Relaxed structures: Fd-3m C(110) on P3121 Te(10-10)

3 cells of C(110) on 1 of Te(10-10), with [1-1-2] along [1-210]; the film is strained by +2.5% and −3.5% in the plane and +0.1% along its normal. The learned potential PET-MAD placed the film on the substrate, for up to three pairs of terminations. DFT then relaxed up to 6 Å on each side of the interface, with the rest of the substrate held and the rest of the film rigid, and the same atoms of each slab alone.

The strained slab of Fd-3m C(110) alone (C66H6), relaxed in r2SCAN+rVV10:
72
Lattice="4.4666 0 0 0 5.9503 0 0 0 26.88" pbc="T T F"
C 0.338 0.14 6.805
C 3.498 0.734 6.786
C 3.313 2.122 6.807
C 2.008 2.718 6.794
C 1.828 4.104 6.807
C 0.524 4.703 6.793
C 2.634 0.182 7.848
C 1.202 0.705 7.852
C 1.143 2.167 7.856
C 4.18 2.686 7.853
C 4.123 4.148 7.853
C 2.693 4.67 7.851
C 0.427 0.192 9.15
C 3.408 0.689 9.148
C 3.402 2.178 9.15
C 1.919 2.674 9.146
C 1.915 4.161 9.148
C 0.43 4.655 9.148
C 2.66 0.196 10.401
C 1.171 0.686 10.401
C 1.171 2.179 10.401
C 4.148 2.67 10.401
C 4.149 4.162 10.401
C 2.659 4.653 10.401
C 0.427 0.196 11.661
C 3.404 0.686 11.661
C 3.405 2.179 11.661
C 1.915 2.67 11.661
C 1.916 4.162 11.661
C 0.426 4.653 11.661
C 2.66 0.196 12.92
C 1.171 0.686 12.92
C 1.171 2.179 12.92
C 4.148 2.67 12.92
C 4.149 4.162 12.92
C 2.659 4.653 12.92
C 0.427 0.196 14.18
C 3.404 0.686 14.179
C 3.405 2.179 14.18
C 1.915 2.67 14.179
C 1.916 4.162 14.18
C 0.426 4.653 14.179
C 2.66 0.196 15.439
C 1.171 0.686 15.439
C 1.171 2.179 15.439
C 4.148 2.67 15.439
C 4.149 4.162 15.439
C 2.659 4.653 15.439
C 0.427 0.196 16.693
C 3.404 0.686 16.693
C 3.405 2.179 16.693
C 1.915 2.67 16.693
C 1.916 4.163 16.693
C 0.426 4.653 16.693
C 2.657 0.194 17.949
C 1.174 0.687 17.949
C 1.168 2.178 17.949
C 4.151 2.671 17.949
C 4.146 4.161 17.949
C 2.662 4.654 17.949
C 0.405 0.193 19.176
C 3.427 0.688 19.175
C 3.382 2.177 19.176
C 1.938 2.672 19.175
C 1.893 4.16 19.176
C 0.449 4.655 19.175
H 2.952 0.326 20.089
H 0.88 0.554 20.089
H 1.463 2.31 20.089
H 3.858 2.538 20.089
H 4.441 4.293 20.089
H 2.369 4.521 20.089
